Relaxed structures from a DFT study of a regular Zn-O bond near the interface of amorphous HfO2 on amorphous InGaZnO4

They can include metastable forms and reference structures, such as a clean host or a free molecule. Learned potentials proposed many of the starting structures, and made any amorphous part.

A reaction's end (Ga20H2Hf40In20O160Zn20), relaxed in r2SCAN:
262
Lattice="11 0 0 0 11 0 0 0 26.3517" pbc="T T T"
O 7.912 1.052 0.067
O 6.073 8.399 0.111
In 1.729 9.335 0.253
O 5.192 0.101 0.486
O 4.359 5.726 0.453
Ga 0.864 4.358 0.731
O 3.443 8.284 0.688
O 10.354 5.599 0.84
In 9.555 2.165 0.933
Zn 5.233 2.042 1.035
O 0.21 7.968 1.134
O 7.623 9.806 1.545
Zn 6.959 7.5 1.623
O 7.172 5.437 1.711
In 4.846 9.593 1.85
In 1.876 1.079 1.921
In 9.687 9.573 1.878
O 0.735 10.32 1.856
O 0.723 2.862 1.986
O 1.825 5.39 2.009
Zn 7.269 0.623 2.101
O 3.649 2.192 2.217
Ga 9 5.53 2.214
In 3.64 6.612 2.239
O 8.775 7.473 2.307
O 6.628 2.449 2.381
Ga 0.662 6.809 2.511
O 9.222 3.687 2.646
O 9.249 0.88 2.68
O 5.349 7.774 2.812
O 3.195 10.497 2.818
Zn 2.966 3.805 2.948
Zn 6.206 4.233 2.987
O 1.994 7.87 3.148
O 5.835 10.891 3.43
O 4.505 4.918 3.503
O 10.446 5.955 3.634
Ga 1.615 9.668 3.572
Zn 4.222 0.975 3.739
In 0.093 3.869 3.808
Zn 8.158 2.494 3.898
O 10.313 9.316 3.937
O 1.199 0.698 4.089
In 9.085 7.625 4.524
In 10.179 0.402 4.62
O 1.98 4.025 4.613
O 7.621 6.012 4.567
In 5.756 7.206 4.802
Ga 6.803 10.408 4.892
O 3.64 6.84 4.98
O 7.259 8.679 4.994
O 6.76 3.309 5.057
O 10.143 2.697 5.216
O 8.154 0.692 5.271
O 3.744 1.784 5.416
O 2.106 9.554 5.394
In 3.61 4.83 5.631
Ga 7.24 4.845 5.953
In 2 0.686 6.095
Zn 5.436 2.176 6.116
Ga 2.953 8.091 6.092
O 5.952 0.097 6.389
O 5.592 5.617 6.359
O 9.851 7.592 6.478
O 10.937 10.806 6.523
O 4.706 8.504 6.739
Zn 0.312 8.88 6.813
Ga 10.595 3.154 6.962
Ga 7.77 1.002 7.124
O 1.74 7.556 7.332
O 0.05 4.872 7.405
O 8.336 4.921 7.421
Ga 4.809 10.17 7.514
O 0.973 2.002 7.599
Ga 9.718 6.173 7.595
O 6.503 2.256 7.732
O 3.217 4.531 7.663
O 3.081 10.771 7.729
O 9.197 2.214 7.8
Zn 5.407 6.962 7.78
Zn 1.715 5.747 8.084
O 8.466 10.666 8.192
In 10.416 0.528 8.512
O 7.077 7.341 8.68
O 0.521 9.664 8.867
In 7.773 3.473 9.023
Zn 2.085 2.297 9.112
O 5.68 10.452 9.101
Ga 4.274 4.487 9.304
O 4.378 6.433 9.315
O 10.125 6.886 9.323
In 7.491 9.221 9.287
Ga 2.315 10.072 9.305
Zn 5.575 1.414 9.421
O 4.005 2.592 9.421
O 6.123 4.556 9.761
O 1.881 5.895 10.021
O 3.617 8.985 9.991
Ga 10.808 8.492 10.122
O 2.185 0.562 10.318
O 7.263 1.859 10.392
O 9.186 4.041 10.427
O 10.172 1.114 10.536
In 6.275 6.585 10.533
Ga 3.079 7.245 10.558
Ga 9.641 5.781 10.733
O 9.181 9.246 10.705
O 1.405 2.902 10.876
O 1.33 8.222 11.115
O 6.413 8.834 11.135
Ga 4.876 9.97 11.082
O 3.557 4.377 11.291
In 8.452 0.423 11.387
O 5.067 0.817 11.401
Ga 1.642 4.644 11.396
O 8.199 6.556 11.543
In 3.438 2.14 11.568
Zn 0.775 0.706 11.661
O 10.945 5.273 11.92
O 4.493 6.853 11.893
Zn 6.296 2.391 12.098
In 9.763 3.159 12.254
H 6.308 5.131 12.399
O 0.2 10.074 12.612
Ga 4.6 5.09 12.659
In 8.554 8.428 12.685
O 4.214 9.528 12.781
O 7.984 2.01 12.993
Ga 1.01 8.443 12.982
O 7.985 10.431 13.136
O 2.631 1.099 13.225
O 4.947 3.262 13.179
Zn 5.487 8.217 13.169
O 10.893 1.768 13.296
O 1.494 4.088 13.45
Zn 7.566 5.669 13.436
O 1.922 6.78 13.373
O 10.366 7.552 13.431
O 9.332 4.598 13.799
O 7.1 7.51 13.834
Hf 0.188 5.73 14.025
Zn 3.27 10.455 14.115
Zn 10.435 10.874 14.085
Hf 1.618 2.369 14.372
O 4.235 5.54 14.47
Hf 7.537 0.857 14.73
O 1.935 8.884 14.69
Hf 2.989 7.105 15.142
O 6.962 4.774 15.174
H 5.673 7.348 15.203
O 5.844 2.019 15.356
Hf 5.098 3.902 15.389
O 4.964 7.992 15.401
O 9.098 10.877 15.496
O 0.748 0.234 15.56
O 8.697 2.333 15.715
O 1.648 5.703 15.717
O 3.209 2.854 15.803
O 10.144 5.832 15.848
O 6.198 10.637 15.802
Hf 8.752 4.329 15.899
O 0.528 2.691 16.014
O 3.342 10.705 16.026
Hf 10.196 1.2 16.643
Hf 4.718 0.959 16.712
Hf 1.387 9.655 16.676
O 7.652 7.698 16.922
O 2.551 7.853 17.073
O 10.857 8.158 17.06
Hf 6.179 9.051 17.062
Hf 0.532 6.249 17.344
O 5.322 4.305 17.359
Hf 1.861 3.265 17.519
O 10.931 4.224 17.695
O 8.203 4.638 17.798
O 10.401 10.526 17.843
O 6.064 1.504 18.14
O 5.223 7.533 18.09
Hf 9.132 8.603 18.152
O 3.542 2.131 18.263
Hf 6.751 6.088 18.256
O 7.601 9.957 18.349
O 9.306 1.849 18.354
O 2.216 10.219 18.371
O 4.945 10.158 18.395
O 2.12 5.128 18.498
O 1.045 1.859 18.65
Hf 3.546 8.523 18.997
Hf 5.269 3.209 19.182
Hf 9.795 3.664 19.227
O 10.591 6.224 19.259
O 8.119 7.159 19.315
Hf 9.879 0.341 19.695
Hf 2.619 0.777 19.716
O 1.721 7.775 19.706
Hf 6.352 0.268 19.77
O 5.818 5.276 19.773
O 10.03 9.033 19.949
O 6.884 2.544 20.267
Hf 1.382 5.771 20.307
O 4.627 1.259 20.417
O 8.613 4.72 20.424
O 3.065 9.906 20.625
O 8.182 0.036 20.742
O 0.651 0.131 20.668
O 0.382 4.057 20.659
O 4.278 7.603 20.684
O 9.79 2.133 20.778
O 4.156 3.807 20.786
Hf 9.276 6.578 20.933
Hf 0.845 9.082 21.064
O 2.312 2.011 21.372
O 6.037 9.912 21.464
Hf 4.654 5.714 21.591
O 0.165 7.015 21.731
Hf 7.586 3.612 21.822
Hf 0.44 2.298 21.898
O 2.526 5.89 21.948
O 8.015 7.793 21.915
Hf 4.162 2.336 22.336
O 6.496 5.236 22.302
Hf 4.229 9.206 22.278
Hf 7.956 9.753 22.376
O 2.121 8.652 22.617
O 10.122 9.573 22.557
O 8.919 5.483 22.798
O 4.053 0.222 22.854
O 6.194 2.46 22.922
O 5.106 7.385 23.117
O 4.155 4.291 23.216
O 8.769 2.857 23.299
Hf 1.551 6.919 23.434
O 0.62 0.847 23.459
O 0.454 3.446 23.535
Hf 7.235 6.728 23.58
O 8.526 0.112 23.981
O 7.256 8.78 24.098
O 3.278 2.131 24.309
Hf 9.694 4.423 24.392
Hf 10.414 10.436 24.378
O 3.981 9.268 24.53
O 6.131 0.322 24.592
Hf 7.345 1.987 24.599
O 0.092 6.037 24.576
O 2.965 6.324 24.691
Hf 4.135 0.245 24.886
O 5.899 5.84 24.922
O 0.619 8.648 24.895
Hf 1.215 2.067 25.02
Hf 3.994 4.347 25.187
O 8.527 6.362 25.188
Hf 4.58 7.417 25.353
O 8.219 3.628 25.627
O 5.557 3.082 25.77
Hf 7.271 10.025 25.798
O 10.806 0.801 25.927
O 10.742 3.329 25.93
Hf 10.169 7.298 25.859
O 9.297 9.26 25.904
O 2.252 3.703 26.026
O 2.387 0.404 26.122
Zn 6.79 4.779 26.298

A reaction's end (Ga20H2Hf40In20O160Zn20), relaxed in HSE06:
262
Lattice="11 0 0 0 11 0 0 0 26.3517" pbc="T T T"
O 7.913 1.051 0.041
O 6.074 8.409 0.089
In 1.722 9.327 0.241
O 4.365 5.734 0.434
O 5.189 0.093 0.478
Ga 0.871 4.338 0.721
O 3.437 8.289 0.665
In 9.561 2.136 0.906
O 10.395 5.612 0.879
Zn 5.231 2.031 1.013
O 0.197 7.982 1.119
O 7.672 9.783 1.504
Zn 6.985 7.49 1.582
O 7.194 5.418 1.686
In 4.84 9.571 1.811
In 1.888 1.037 1.929
In 9.708 9.548 1.868
O 0.747 10.301 1.851
Zn 7.276 0.595 2.044
O 0.778 2.845 1.994
O 1.848 5.378 1.971
O 3.653 2.142 2.211
Ga 9.006 5.513 2.222
In 3.636 6.611 2.206
O 8.79 7.452 2.307
O 6.635 2.421 2.355
Ga 0.648 6.769 2.454
O 9.247 3.667 2.631
O 9.264 0.869 2.655
O 5.361 7.755 2.763
O 3.205 10.435 2.826
Zn 2.945 3.777 2.881
Zn 6.205 4.211 2.92
O 1.978 7.829 3.107
O 4.502 4.888 3.443
O 5.861 10.847 3.375
O 10.467 5.93 3.628
Ga 1.625 9.614 3.573
Zn 4.236 0.915 3.717
Zn 8.16 2.448 3.84
In 0.105 3.851 3.794
O 10.314 9.294 3.924
O 1.223 0.606 4.1
O 7.671 6.001 4.523
In 9.125 7.601 4.517
In 10.198 0.372 4.597
O 1.994 4.023 4.567
In 5.8 7.208 4.73
Ga 6.855 10.39 4.824
O 3.686 6.851 4.917
O 6.769 3.289 5.008
O 7.299 8.66 4.961
O 8.184 0.68 5.227
O 10.204 2.639 5.19
O 3.736 1.683 5.401
O 2.057 9.43 5.427
In 3.644 4.851 5.51
Ga 7.258 4.824 5.874
In 2.015 0.611 6.098
Zn 5.427 2.166 6.057
Ga 3.009 8.021 6.114
O 5.977 0.106 6.285
O 5.64 5.633 6.272
O 9.916 7.501 6.468
O 10.964 10.742 6.495
O 4.763 8.496 6.667
Zn 0.393 8.79 6.76
Ga 10.615 3.041 6.943
Ga 7.729 0.972 7.086
O 0.045 4.76 7.408
O 8.312 4.896 7.386
O 1.825 7.41 7.36
Ga 4.884 10.161 7.433
O 3.288 4.449 7.503
O 0.983 1.917 7.604
Ga 9.741 6.09 7.59
O 6.469 2.249 7.688
Zn 5.574 6.989 7.686
O 3.138 10.697 7.705
O 9.179 2.174 7.781
Zn 1.743 5.568 8.012
O 8.462 10.585 8.049
In 10.387 0.377 8.436
O 7.171 7.298 8.695
O 0.611 9.534 8.829
In 7.759 3.481 8.915
O 5.781 10.436 8.968
O 4.418 6.465 9.112
Zn 2.021 2.284 9.155
Ga 4.189 4.551 9.198
O 10.178 6.656 9.343
In 7.53 9.217 9.26
Ga 2.396 10.015 9.282
Zn 5.465 1.364 9.454
O 3.921 2.7 9.553
O 6.073 4.549 9.932
O 2.349 5.34 10.013
Ga 10.882 8.311 10.021
O 3.612 8.934 10.122
O 2.117 0.496 10.269
O 7.089 2.04 10.308
O 10.032 0.906 10.393
Ga 3.093 7.103 10.416
In 6.259 6.635 10.534
O 9.278 9.033 10.57
O 8.894 4.007 10.672
Ga 9.552 5.723 10.834
O 1.305 2.751 10.94
O 1.362 7.853 11.014
O 6.471 8.758 11.065
O 4.971 0.611 11.27
Ga 4.909 9.774 11.274
In 8.26 0.768 11.365
Zn 0.604 0.665 11.529
In 3.37 1.851 11.565
Ga 1.679 4.415 11.572
Zn 6.834 3.512 11.694
O 8.111 6.486 11.679
O 4.407 6.584 11.658
O 10.981 5.213 11.888
O 3.418 3.904 12.186
In 9.87 3.299 12.524
In 8.62 8.526 12.495
O 0.342 9.963 12.544
O 7.957 2.252 12.902
Ga 4.391 5.247 12.893
Ga 1.094 8.317 12.907
O 7.857 10.572 12.948
O 4.461 9.464 13.029
O 10.792 1.594 13.198
O 6.15 4.604 13.161
H 5.202 7.298 13.193
O 2.647 1.054 13.342
O 10.444 7.503 13.319
O 2.078 6.752 13.441
O 1.132 3.953 13.615
Zn 7.775 5.998 13.813
H 5.57 7.041 13.791
O 9.4 4.692 14.01
Zn 10.427 10.73 13.985
Hf 0.274 5.787 14.139
O 7.526 7.905 14.05
Zn 5.988 9.055 14.136
Zn 3.259 10.377 14.182
Hf 1.434 2.172 14.463
Hf 7.43 1.002 14.579
O 4.218 5.481 14.751
O 1.9 8.899 14.754
O 5.653 2.238 15.092
Hf 3.098 7.228 15.281
O 9.006 10.938 15.274
Hf 5.678 4.239 15.378
O 0.678 0.336 15.537
O 4.803 8.281 15.61
O 6.168 10.684 15.585
O 8.442 2.387 15.717
O 7.35 5.21 15.663
O 1.686 5.774 15.807
O 2.87 2.664 15.872
O 10.242 6.03 15.932
O 0.106 2.8 15.955
O 3.316 10.819 16.096
Hf 9.203 4.304 16.174
Hf 9.977 1.176 16.548
Hf 4.465 1.326 16.551
Hf 1.329 9.737 16.717
O 7.563 7.81 16.981
O 10.84 8.265 17.137
Hf 6.026 9.093 17.071
O 2.445 7.877 17.167
O 5.415 4.28 17.332
Hf 0.647 6.426 17.44
Hf 1.746 3.334 17.516
O 10.897 4.343 17.675
O 10.359 10.59 17.774
O 5.852 1.465 18.02
O 8.334 4.598 17.961
O 5.196 7.476 18.107
Hf 9.046 8.668 18.145
Hf 6.797 6.088 18.165
O 9.308 1.925 18.312
O 3.466 2.279 18.277
O 7.603 10.097 18.322
O 2.175 10.261 18.394
O 2.119 5.136 18.559
O 4.956 10.006 18.604
O 1.006 1.952 18.687
Hf 3.543 8.501 19.049
Hf 5.236 3.227 19.166
Hf 9.826 3.71 19.29
O 10.603 6.172 19.331
O 8.158 7.149 19.282
Hf 6.298 0.253 19.724
Hf 9.833 0.38 19.651
Hf 2.584 0.818 19.714
O 5.857 5.253 19.724
O 1.677 7.762 19.712
O 10.017 9.103 19.92
O 6.842 2.489 20.186
O 4.568 1.275 20.385
Hf 1.378 5.761 20.371
O 8.656 4.709 20.54
O 2.991 9.915 20.646
O 8.152 0.057 20.724
O 0.603 0.179 20.659
O 0.407 4.038 20.721
O 4.255 7.6 20.715
O 9.757 2.14 20.762
O 4.177 3.825 20.801
Hf 9.271 6.599 20.952
Hf 0.827 9.113 21.059
O 2.293 2.019 21.386
O 6.015 9.945 21.464
Hf 4.67 5.714 21.599
Hf 7.501 3.563 21.758
O 0.164 7.037 21.756
Hf 0.41 2.253 21.891
O 7.97 7.818 21.878
O 2.538 5.91 21.988
Hf 4.133 2.332 22.334
O 6.512 5.232 22.295
Hf 4.205 9.22 22.278
Hf 7.933 9.772 22.342
O 10.112 9.576 22.546
O 2.102 8.671 22.621
O 4.042 0.228 22.854
O 6.164 2.424 22.895
O 8.943 5.607 22.864
O 5.112 7.397 23.117
O 8.713 2.899 23.237
O 4.159 4.285 23.218
O 0.625 0.827 23.462
O 0.408 3.401 23.542
Hf 1.541 6.948 23.452
Hf 7.248 6.743 23.577
O 8.524 0.132 23.958
O 7.281 8.789 24.081
O 3.265 2.118 24.307
Hf 9.693 4.412 24.352
Hf 10.403 10.425 24.362
O 3.979 9.272 24.512
O 6.129 0.318 24.588
Hf 7.334 1.983 24.571
O 0.093 6.022 24.591
O 2.963 6.336 24.695
Hf 4.132 0.243 24.88
O 5.898 5.847 24.902
O 0.622 8.636 24.89
Hf 1.209 2.059 25.018
Hf 3.997 4.359 25.182
O 8.499 6.37 25.25
Hf 4.581 7.42 25.33
O 8.229 3.609 25.582
O 5.555 3.087 25.757
Hf 7.288 10.019 25.771
O 10.801 0.797 25.916
O 10.733 3.329 25.944
Hf 10.163 7.285 25.854
O 9.31 9.256 25.866
O 2.252 3.696 26.006
O 2.384 0.383 26.123
Zn 6.834 4.797 26.25

A reaction's end (Ga20H2Hf40In20O160Zn20), relaxed in HSE06:
262
Lattice="11 0 0 0 11 0 0 0 26.3517" pbc="T T T"
O 7.928 1.065 0.046
O 6.085 8.414 0.086
In 1.732 9.334 0.241
O 4.371 5.743 0.431
O 5.203 0.097 0.481
Ga 0.87 4.343 0.718
O 3.448 8.296 0.664
In 9.583 2.129 0.921
O 10.393 5.612 0.862
Zn 5.241 2.036 1.017
O 0.207 7.982 1.116
O 7.679 9.791 1.502
Zn 6.99 7.491 1.58
O 7.199 5.42 1.685
In 4.851 9.577 1.816
O 0.754 10.303 1.85
In 1.895 1.041 1.931
In 9.715 9.547 1.869
O 0.771 2.844 1.987
O 1.852 5.383 1.965
Zn 7.285 0.599 2.058
O 3.657 2.15 2.207
Ga 9.014 5.514 2.213
In 3.647 6.617 2.206
O 8.795 7.455 2.302
O 6.636 2.419 2.371
Ga 0.659 6.775 2.456
O 9.25 3.668 2.631
O 9.271 0.864 2.662
O 5.372 7.761 2.763
O 3.213 10.444 2.824
Zn 2.954 3.786 2.877
Zn 6.22 4.215 2.934
O 1.989 7.836 3.106
O 4.51 4.894 3.441
O 5.868 10.847 3.389
O 10.473 5.931 3.618
Ga 1.635 9.621 3.573
Zn 4.25 0.927 3.714
In 0.109 3.853 3.795
Zn 8.168 2.455 3.861
O 10.321 9.291 3.922
O 1.223 0.611 4.097
O 7.676 6 4.525
In 9.127 7.601 4.514
In 10.195 0.368 4.598
O 2 4.034 4.558
In 5.811 7.215 4.736
Ga 6.852 10.395 4.848
O 3.701 6.864 4.909
O 6.769 3.299 5.019
O 7.305 8.666 4.969
O 8.18 0.685 5.241
O 10.196 2.637 5.181
O 3.743 1.696 5.392
O 2.071 9.441 5.424
In 3.654 4.862 5.503
Ga 7.261 4.832 5.887
In 2.02 0.623 6.089
Zn 5.42 2.178 6.077
Ga 3.021 8.029 6.111
O 5.977 0.105 6.318
O 5.65 5.653 6.28
O 9.913 7.499 6.464
O 10.958 10.735 6.486
O 4.766 8.496 6.695
Zn 0.397 8.782 6.747
Ga 10.608 3.034 6.938
Ga 7.719 0.983 7.104
O 1.825 7.403 7.333
O 0.048 4.756 7.371
O 8.308 4.904 7.402
O 3.307 4.448 7.489
Ga 4.878 10.16 7.462
O 0.984 1.916 7.59
Ga 9.751 6.084 7.583
O 6.459 2.264 7.706
Zn 5.583 6.987 7.72
O 3.137 10.726 7.7
O 9.172 2.173 7.778
Zn 1.745 5.559 7.984
O 8.432 10.589 8.075
In 10.376 0.363 8.417
O 7.15 7.296 8.767
O 0.606 9.521 8.804
In 7.757 3.492 8.944
O 5.743 10.431 9.025
O 4.433 6.445 9.138
Zn 2.001 2.263 9.163
Ga 4.193 4.552 9.195
O 10.203 6.644 9.331
In 7.517 9.215 9.303
Ga 2.372 10.03 9.259
Zn 5.447 1.376 9.473
O 3.909 2.711 9.56
O 6.071 4.529 9.99
O 2.311 5.369 9.962
Ga 10.884 8.302 10.004
O 3.597 8.935 10.054
O 2.113 0.488 10.282
O 7.113 1.986 10.294
O 10.088 0.904 10.368
Ga 3.077 7.112 10.401
O 8.957 3.984 10.638
In 6.254 6.63 10.626
O 9.286 9.035 10.55
Ga 9.562 5.71 10.821
O 1.31 2.763 10.938
O 1.356 7.873 11.028
O 6.443 8.788 11.123
Ga 4.865 9.817 11.201
O 4.934 0.654 11.31
In 8.335 0.761 11.356
Ga 1.662 4.453 11.518
Zn 0.616 0.605 11.556
In 3.341 1.924 11.592
Zn 6.711 3.336 11.713
O 8.162 6.511 11.679
O 4.346 6.652 11.685
O 10.984 5.212 11.898
O 3.353 3.993 12.184
In 9.849 3.282 12.527
In 8.761 8.55 12.524
O 0.233 9.915 12.561
O 7.956 2.21 12.91
Ga 4.456 5.279 12.88
Ga 1.084 8.306 12.92
O 4.41 9.371 12.947
O 8.054 10.59 12.968
O 10.754 1.55 13.187
O 5.933 4.183 13.21
H 6.036 6.55 13.179
O 2.614 1.017 13.321
O 10.46 7.464 13.345
O 2.026 6.683 13.438
Zn 5.864 8.284 13.511
O 1.051 3.881 13.654
Zn 7.753 6.098 13.831
O 9.349 4.685 13.999
Zn 10.268 10.736 13.965
Hf 0.231 5.725 14.124
O 7.665 8.03 14.117
Zn 3.319 10.364 14.122
Hf 1.393 2.107 14.479
Hf 7.392 0.955 14.599
O 1.924 8.859 14.694
O 4.242 5.513 14.764
O 5.618 2.168 15.149
Hf 2.99 7.117 15.23
Hf 5.648 4.171 15.347
O 4.986 8.035 15.446
O 8.916 10.884 15.371
O 0.619 0.283 15.527
O 7.305 5.195 15.614
H 5.507 7.233 15.569
O 8.408 2.357 15.706
O 1.668 5.708 15.8
O 6.076 10.787 15.772
O 2.839 2.558 15.889
O 10.227 5.992 15.937
O 0.071 2.75 15.979
O 3.312 10.695 16.052
Hf 9.163 4.276 16.151
Hf 9.938 1.137 16.572
Hf 4.516 1.195 16.585
Hf 1.381 9.721 16.669
O 7.608 7.809 16.97
O 2.489 7.866 17.11
O 10.874 8.245 17.123
Hf 6.152 9.193 17.084
O 5.416 4.302 17.338
Hf 0.625 6.384 17.441
Hf 1.74 3.281 17.517
O 10.891 4.317 17.679
O 10.33 10.564 17.808
O 8.316 4.599 17.939
O 5.224 7.543 18.03
O 5.886 1.506 18.063
Hf 9.1 8.652 18.142
Hf 6.8 6.097 18.165
O 9.288 1.908 18.329
O 3.468 2.253 18.301
O 7.603 10.067 18.323
O 2.188 10.263 18.369
O 2.113 5.116 18.54
O 4.962 10.075 18.551
O 0.99 1.92 18.703
Hf 3.573 8.52 19.013
Hf 5.236 3.249 19.152
Hf 9.816 3.695 19.284
O 10.615 6.195 19.312
O 8.166 7.149 19.282
Hf 9.864 0.376 19.673
Hf 2.594 0.814 19.723
O 5.844 5.3 19.718
O 1.713 7.758 19.686
Hf 6.307 0.301 19.752
O 10.032 9.08 19.935
O 6.845 2.52 20.209
O 4.582 1.278 20.412
Hf 1.395 5.76 20.355
O 8.656 4.719 20.517
O 3.018 9.914 20.626
O 8.168 0.061 20.718
O 0.632 0.162 20.671
O 0.402 4.052 20.711
O 4.286 7.619 20.68
O 9.776 2.142 20.77
O 4.184 3.84 20.797
Hf 9.281 6.604 20.945
Hf 0.855 9.097 21.041
O 2.303 2.033 21.386
O 6.029 9.958 21.462
Hf 4.681 5.734 21.585
O 0.182 7.038 21.739
Hf 7.523 3.586 21.776
Hf 0.425 2.275 21.901
O 7.986 7.82 21.879
O 2.554 5.924 21.971
Hf 4.146 2.348 22.334
O 6.515 5.247 22.29
Hf 4.223 9.23 22.269
Hf 7.95 9.775 22.345
O 10.117 9.581 22.548
O 2.119 8.675 22.61
O 8.942 5.589 22.846
O 4.048 0.234 22.853
O 6.18 2.444 22.906
O 5.117 7.407 23.103
O 8.742 2.894 23.241
O 4.165 4.297 23.215
Hf 1.555 6.953 23.445
O 0.629 0.842 23.463
O 0.43 3.421 23.544
Hf 7.254 6.75 23.574
O 8.533 0.136 23.961
O 7.284 8.798 24.077
O 3.276 2.128 24.308
Hf 9.699 4.423 24.356
Hf 10.415 10.431 24.361
O 3.991 9.279 24.509
O 6.138 0.331 24.592
Hf 7.354 1.99 24.573
O 0.102 6.034 24.578
O 2.971 6.343 24.689
Hf 4.143 0.25 24.879
O 5.906 5.861 24.898
O 0.637 8.644 24.885
Hf 1.219 2.064 25.021
Hf 3.998 4.365 25.178
O 8.516 6.382 25.229
Hf 4.59 7.43 25.329
O 8.222 3.632 25.567
O 5.554 3.1 25.767
Hf 10.175 7.294 25.847
Hf 7.296 10.028 25.772
O 10.816 0.796 25.92
O 10.732 3.327 25.94
O 9.319 9.261 25.863
O 2.252 3.706 26.004
O 2.396 0.39 26.122
Zn 6.819 4.796 26.255
